Relaxed structures from a DFT study of Al(acac) adsorbed on Ru(10-15)

They can include metastable forms and reference structures, such as a clean host or a free molecule. Learned potentials proposed many of the starting structures, and made any amorphous part.

A slab (AlC5H7O2Ru80), relaxed in rev-vdW-DF2 with the first 40 atoms held:
95
Lattice="12.5651 0 0 -1.1695 10.7792 0 0 0 25" pbc="T T F"
Ru 6.883 0.747 6
Ru 6.591 3.442 6
Ru 6.299 6.136 6
Ru 6.006 8.831 6
Ru 0.308 0.034 6.134
Ru 0.016 2.728 6.134
Ru -0.276 5.423 6.134
Ru -0.569 8.118 6.134
Ru 4.544 1.856 6.803
Ru 4.252 4.551 6.803
Ru 3.96 7.246 6.803
Ru 3.667 9.941 6.803
Ru 10.535 1.143 6.937
Ru 10.242 3.838 6.937
Ru 9.95 6.533 6.937
Ru 9.657 9.227 6.937
Ru 2.498 0.271 7.607
Ru 2.205 2.966 7.607
Ru 1.913 5.661 7.607
Ru 1.621 8.355 7.607
Ru 8.196 2.252 7.741
Ru 7.903 4.947 7.741
Ru 7.611 7.642 7.741
Ru 7.318 10.337 7.741
Ru 0.159 1.381 8.411
Ru -0.134 4.075 8.411
Ru -0.426 6.77 8.411
Ru -0.718 9.465 8.411
Ru 6.149 0.667 8.544
Ru 5.857 3.362 8.544
Ru 5.564 6.057 8.544
Ru 5.272 8.752 8.544
Ru 10.385 2.49 9.214
Ru 10.092 5.185 9.214
Ru 9.8 7.88 9.214
Ru 9.508 10.574 9.214
Ru 3.81 1.777 9.348
Ru 3.518 4.471 9.348
Ru 3.225 7.166 9.348
Ru 2.933 9.861 9.348
Ru 8.339 0.9 10.002
Ru 8.043 3.597 10.011
Ru 7.75 6.302 10.007
Ru 7.469 8.991 10.008
Ru 1.77 0.189 10.114
Ru 1.477 2.886 10.121
Ru 1.181 5.581 10.116
Ru 0.89 8.274 10.119
Ru 6.002 2.009 10.792
Ru 5.706 4.718 10.79
Ru 5.423 7.411 10.802
Ru 5.131 10.098 10.803
Ru 11.981 1.296 10.938
Ru 11.382 6.683 10.941
Ru 11.092 9.383 10.948
Ru 11.689 4.007 10.957
Ru 3.641 3.12 11.637
Ru 3.929 0.425 11.654
Ru 9.647 2.391 11.706
Ru 9.33 5.118 11.7
Ru 3.34 5.818 11.659
Ru 9.042 7.802 11.727
Ru 3.044 8.511 11.651
Ru 8.751 10.493 11.725
Ru 1.603 1.536 12.319
Ru 1.329 4.232 12.322
Ru 0.998 6.926 12.326
Ru 0.696 9.608 12.327
Ru 7.551 0.822 12.476
Ru 7.258 3.525 12.521
Ru 6.964 6.214 12.479
Ru 6.68 8.909 12.477
Ru 11.933 2.638 13.133
Ru 11.303 8.049 13.092
Ru 11.002 10.73 13.107
Ru 5.321 1.935 13.232
Ru 5.02 4.644 13.232
Ru 11.546 5.318 13.164
Ru 4.729 7.339 13.234
Ru 4.441 10.023 13.234
Al 9.331 3.691 14.024
H 11.069 0.052 14.902
O 10.389 5.015 14.915
O 9.774 2.428 15.247
C 11.69 4.684 15.243
C 11.097 2.204 15.275
C 12.05 3.263 15.296
C 11.486 0.802 15.644
H 0.497 3.042 15.644
H 0.005 0.676 15.769
H -0.427 6.684 15.9
H 0.909 5.519 16.1
C -0.181 5.647 16.165
H 10.977 0.502 16.577
H -0.491 5.466 17.21

A slab (AlC5H7O2Ru80), relaxed in rev-vdW-DF2 with the first 40 atoms held:
95
Lattice="12.5651 0 0 -1.1695 10.7792 0 0 0 25" pbc="T T F"
Ru 6.883 0.747 6
Ru 6.591 3.442 6
Ru 6.299 6.136 6
Ru 6.006 8.831 6
Ru 0.308 0.034 6.134
Ru 0.016 2.728 6.134
Ru -0.276 5.423 6.134
Ru -0.569 8.118 6.134
Ru 4.544 1.856 6.803
Ru 4.252 4.551 6.803
Ru 3.96 7.246 6.803
Ru 3.667 9.941 6.803
Ru 10.535 1.143 6.937
Ru 10.242 3.838 6.937
Ru 9.95 6.533 6.937
Ru 9.657 9.227 6.937
Ru 2.498 0.271 7.607
Ru 2.205 2.966 7.607
Ru 1.913 5.661 7.607
Ru 1.621 8.355 7.607
Ru 8.196 2.252 7.741
Ru 7.903 4.947 7.741
Ru 7.611 7.642 7.741
Ru 7.318 10.337 7.741
Ru 0.159 1.381 8.411
Ru -0.134 4.075 8.411
Ru -0.426 6.77 8.411
Ru -0.718 9.465 8.411
Ru 6.149 0.667 8.544
Ru 5.857 3.362 8.544
Ru 5.564 6.057 8.544
Ru 5.272 8.752 8.544
Ru 10.385 2.49 9.214
Ru 10.092 5.185 9.214
Ru 9.8 7.88 9.214
Ru 9.508 10.574 9.214
Ru 3.81 1.777 9.348
Ru 3.518 4.471 9.348
Ru 3.225 7.166 9.348
Ru 2.933 9.861 9.348
Ru 8.336 0.897 10.006
Ru 8.043 3.602 10.012
Ru 7.754 6.299 10.003
Ru 7.469 8.991 10.007
Ru 1.768 0.193 10.12
Ru 1.473 2.885 10.117
Ru 1.184 5.581 10.119
Ru 0.892 8.278 10.114
Ru 6.001 2.01 10.79
Ru 5.708 4.713 10.791
Ru 5.422 7.41 10.802
Ru 5.131 10.095 10.802
Ru 11.966 1.304 10.942
Ru 11.396 6.695 10.937
Ru 11.092 9.382 10.949
Ru 11.692 3.984 10.957
Ru 3.634 3.12 11.649
Ru 3.348 5.818 11.649
Ru 3.92 0.425 11.653
Ru 9.627 2.39 11.7
Ru 9.35 5.122 11.706
Ru 9.043 7.796 11.724
Ru 3.051 8.51 11.651
Ru 8.75 10.488 11.727
Ru 1.582 1.531 12.327
Ru 1.329 4.235 12.322
Ru 1.02 6.925 12.317
Ru 0.693 9.627 12.327
Ru 7.546 0.817 12.478
Ru 7.26 3.508 12.522
Ru 6.968 6.21 12.474
Ru 6.682 8.903 12.477
Ru 11.636 5.373 13.132
Ru 11.294 8.048 13.108
Ru 11.011 10.732 13.092
Ru 5.313 1.932 13.232
Ru 11.834 2.672 13.165
Ru 5.025 4.643 13.231
Ru 4.735 7.333 13.235
Ru 4.438 10.019 13.234
Al 9.321 3.783 14.025
O 10.642 2.724 14.918
H 10.225 7.712 14.886
C 11.84 3.331 15.243
O 9.476 5.113 15.246
C 11.88 4.796 15.295
C 10.719 5.622 15.273
H 0.253 5.234 15.645
C 10.794 7.077 15.635
H -0.739 7.434 15.759
H 0.156 1.478 15.903
H 1.2 2.911 16.097
C 0.166 2.546 16.165
H 10.23 7.267 16.565
H -0.176 2.657 17.21

A slab (AlC5H7O2Ru80), relaxed in rev-vdW-DF2 with the first 40 atoms held:
95
Lattice="12.5651 0 0 -1.1695 10.7792 0 0 0 25" pbc="T T F"
Ru 6.883 0.747 6
Ru 6.591 3.442 6
Ru 6.299 6.136 6
Ru 6.006 8.831 6
Ru 0.308 0.034 6.134
Ru 0.016 2.728 6.134
Ru -0.276 5.423 6.134
Ru -0.569 8.118 6.134
Ru 4.544 1.856 6.803
Ru 4.252 4.551 6.803
Ru 3.96 7.246 6.803
Ru 3.667 9.941 6.803
Ru 10.535 1.143 6.937
Ru 10.242 3.838 6.937
Ru 9.95 6.533 6.937
Ru 9.657 9.227 6.937
Ru 2.498 0.271 7.607
Ru 2.205 2.966 7.607
Ru 1.913 5.661 7.607
Ru 1.621 8.355 7.607
Ru 8.196 2.252 7.741
Ru 7.903 4.947 7.741
Ru 7.611 7.642 7.741
Ru 7.318 10.337 7.741
Ru 0.159 1.381 8.411
Ru -0.134 4.075 8.411
Ru -0.426 6.77 8.411
Ru -0.718 9.465 8.411
Ru 6.149 0.667 8.544
Ru 5.857 3.362 8.544
Ru 5.564 6.057 8.544
Ru 5.272 8.752 8.544
Ru 10.385 2.49 9.214
Ru 10.092 5.185 9.214
Ru 9.8 7.88 9.214
Ru 9.508 10.574 9.214
Ru 3.81 1.777 9.348
Ru 3.518 4.471 9.348
Ru 3.225 7.166 9.348
Ru 2.933 9.861 9.348
Ru 8.343 0.911 10.007
Ru 8.058 3.601 10.012
Ru 7.758 6.29 10.008
Ru 7.463 8.989 10.008
Ru 1.767 0.192 10.111
Ru 1.477 2.885 10.112
Ru 1.185 5.582 10.113
Ru 0.889 8.274 10.113
Ru 6.005 2.021 10.799
Ru 5.716 4.705 10.8
Ru 5.407 7.393 10.783
Ru 5.112 10.109 10.782
Ru 11.679 3.994 10.942
Ru 11.97 1.292 10.956
Ru 11.383 6.696 10.957
Ru 11.078 9.382 10.951
Ru 3.931 0.43 11.648
Ru 3.053 8.509 11.635
Ru 9.635 2.407 11.738
Ru 3.638 3.123 11.65
Ru 9.342 5.105 11.738
Ru 3.344 5.813 11.65
Ru 9.069 7.794 11.705
Ru 8.776 10.5 11.706
Ru 1.597 1.532 12.322
Ru 1.292 4.231 12.318
Ru 1.009 6.927 12.325
Ru 0.722 9.619 12.322
Ru 7.545 0.821 12.473
Ru 7.269 3.516 12.476
Ru 6.96 6.209 12.474
Ru 6.642 8.902 12.496
Ru 11.898 2.678 13.098
Ru 11.609 5.324 13.098
Ru 5.322 1.946 13.234
Ru 5.032 4.631 13.235
Ru 4.73 7.319 13.232
Ru 11.407 8.039 13.186
Ru 4.436 10.035 13.229
Ru 11.106 10.768 13.184
Al 8.527 9.113 14.083
O 9.398 7.861 15.069
O 9.081 10.508 15.098
C 10.72 8.064 15.247
C 11.257 9.425 15.185
C 10.416 10.623 15.244
H -0.291 9.543 15.567
H 11.527 1.935 15.734
H 11.136 6.021 15.775
C 12.017 1.012 16.093
H 0.541 1.149 16.082
C 11.4 7.038 16.116
H -0.074 7.153 16.104
H 11.683 0.851 17.134
H 11.037 7.139 17.155

A slab (AlC5H7O2Ru80), relaxed in rev-vdW-DF2 with the first 40 atoms held:
95
Lattice="12.5651 0 0 -1.1695 10.7792 0 0 0 25" pbc="T T F"
Ru 6.883 0.747 6
Ru 6.591 3.442 6
Ru 6.299 6.136 6
Ru 6.006 8.831 6
Ru 0.308 0.034 6.134
Ru 0.016 2.728 6.134
Ru -0.276 5.423 6.134
Ru -0.569 8.118 6.134
Ru 4.544 1.856 6.803
Ru 4.252 4.551 6.803
Ru 3.96 7.246 6.803
Ru 3.667 9.941 6.803
Ru 10.535 1.143 6.937
Ru 10.242 3.838 6.937
Ru 9.95 6.533 6.937
Ru 9.657 9.227 6.937
Ru 2.498 0.271 7.607
Ru 2.205 2.966 7.607
Ru 1.913 5.661 7.607
Ru 1.621 8.355 7.607
Ru 8.196 2.252 7.741
Ru 7.903 4.947 7.741
Ru 7.611 7.642 7.741
Ru 7.318 10.337 7.741
Ru 0.159 1.381 8.411
Ru -0.134 4.075 8.411
Ru -0.426 6.77 8.411
Ru -0.718 9.465 8.411
Ru 6.149 0.667 8.544
Ru 5.857 3.362 8.544
Ru 5.564 6.057 8.544
Ru 5.272 8.752 8.544
Ru 10.385 2.49 9.214
Ru 10.092 5.185 9.214
Ru 9.8 7.88 9.214
Ru 9.508 10.574 9.214
Ru 3.81 1.777 9.348
Ru 3.518 4.471 9.348
Ru 3.225 7.166 9.348
Ru 2.933 9.861 9.348
Ru 8.351 0.908 10.007
Ru 8.056 3.599 10.006
Ru 7.763 6.294 10.012
Ru 7.477 8.989 10.02
Ru 1.76 0.197 10.101
Ru 1.476 2.884 10.12
Ru 1.182 5.576 10.112
Ru 0.892 8.276 10.123
Ru 5.999 2.011 10.789
Ru 5.706 4.713 10.795
Ru 5.42 7.41 10.776
Ru 5.112 10.091 10.802
Ru 11.966 1.301 10.931
Ru 11.674 3.991 10.932
Ru 11.381 6.689 10.932
Ru 11.078 9.378 10.919
Ru 3.916 0.414 11.635
Ru 3.341 5.815 11.628
Ru 3.082 8.514 11.639
Ru 9.629 2.41 11.744
Ru 3.628 3.122 11.652
Ru 9.33 5.1 11.745
Ru 9.038 7.788 11.761
Ru 8.735 10.493 11.756
Ru 1.568 1.533 12.328
Ru 1.284 4.224 12.327
Ru 0.977 6.887 12.336
Ru 0.664 9.627 12.351
Ru 7.553 0.832 12.465
Ru 7.256 3.507 12.466
Ru 6.958 6.22 12.475
Ru 6.715 8.896 12.463
Ru 11.888 2.652 13.077
Ru 11.588 5.343 13.076
Ru 11.275 8.035 13.086
Ru 10.988 10.739 13.075
Ru 5.33 1.965 13.217
Ru 5.035 4.618 13.227
Ru 4.722 7.285 13.306
Ru 4.491 10.076 13.332
Al 2.149 8.735 14.128
O 3.271 9.861 15.1
O 2.466 7.295 15.181
H 3.414 4.84 15.385
C 3.745 6.966 15.414
C 4.777 7.951 15.431
C 4.553 9.405 15.374
H 5.739 7.644 15.85
C 3.938 5.596 15.999
H 6.36 0.559 16.08
H 5.002 5.338 16.095
H 6.408 10.047 16.25
C 5.336 10.276 16.319
H 3.475 5.559 17.002
H 5.006 10.097 17.359

A slab (AlC5H7O2Ru80), relaxed in rev-vdW-DF2 with the first 40 atoms held:
95
Lattice="12.5651 0 0 -1.1695 10.7792 0 0 0 25" pbc="T T F"
Ru 6.883 0.747 6
Ru 6.591 3.442 6
Ru 6.299 6.136 6
Ru 6.006 8.831 6
Ru 0.308 0.034 6.134
Ru 0.016 2.728 6.134
Ru -0.276 5.423 6.134
Ru -0.569 8.118 6.134
Ru 4.544 1.856 6.803
Ru 4.252 4.551 6.803
Ru 3.96 7.246 6.803
Ru 3.667 9.941 6.803
Ru 10.535 1.143 6.937
Ru 10.242 3.838 6.937
Ru 9.95 6.533 6.937
Ru 9.657 9.227 6.937
Ru 2.498 0.271 7.607
Ru 2.205 2.966 7.607
Ru 1.913 5.661 7.607
Ru 1.621 8.355 7.607
Ru 8.196 2.252 7.741
Ru 7.903 4.947 7.741
Ru 7.611 7.642 7.741
Ru 7.318 10.337 7.741
Ru 0.159 1.381 8.411
Ru -0.134 4.075 8.411
Ru -0.426 6.77 8.411
Ru -0.718 9.465 8.411
Ru 6.149 0.667 8.544
Ru 5.857 3.362 8.544
Ru 5.564 6.057 8.544
Ru 5.272 8.752 8.544
Ru 10.385 2.49 9.214
Ru 10.092 5.185 9.214
Ru 9.8 7.88 9.214
Ru 9.508 10.574 9.214
Ru 3.81 1.777 9.348
Ru 3.518 4.471 9.348
Ru 3.225 7.166 9.348
Ru 2.933 9.861 9.348
Ru 8.345 0.909 10.011
Ru 8.058 3.602 10.007
Ru 7.767 6.294 10.009
Ru 7.476 8.991 10.017
Ru 1.766 0.196 10.112
Ru 1.475 2.889 10.119
Ru 1.177 5.573 10.101
Ru 0.893 8.276 10.123
Ru 5.999 2.011 10.795
Ru 5.707 4.714 10.788
Ru 5.403 7.411 10.803
Ru 5.128 10.095 10.776
Ru 11.966 1.302 10.93
Ru 11.674 3.993 10.932
Ru 11.371 6.69 10.917
Ru 11.085 9.381 10.934
Ru 3.927 0.427 11.628
Ru 3.328 5.825 11.636
Ru 3.082 8.515 11.64
Ru 9.624 2.403 11.746
Ru 3.627 3.117 11.651
Ru 8.748 10.504 11.743
Ru 9.33 5.099 11.754
Ru 9.028 7.798 11.763
Ru 1.573 1.538 12.326
Ru 1.279 4.227 12.328
Ru 0.675 9.651 12.336
Ru 0.96 6.908 12.35
Ru 7.541 0.811 12.475
Ru 7.256 3.524 12.466
Ru 6.969 6.199 12.467
Ru 6.715 8.918 12.461
Ru 11.887 2.656 13.076
Ru 11.573 5.345 13.075
Ru 11.273 8.043 13.085
Ru 11.002 10.742 13.076
Ru 5.323 1.96 13.227
Ru 5.042 4.613 13.215
Ru 4.794 7.291 13.332
Ru 4.42 10.068 13.306
Al 2.218 8.097 14.126
O 3.556 7.241 15.099
O 2.213 9.569 15.182
H 3.775 1.392 15.388
C 4.708 7.963 15.374
C 4.611 9.431 15.432
C 3.39 10.167 15.417
H 5.484 9.94 15.851
C 4.449 0.767 16.002
H 5.431 1.251 16.102
H 5.749 6.213 16.08
H 6.661 7.736 16.245
C 5.663 7.282 16.317
H 3.987 0.701 17.004
H 5.304 7.388 17.357
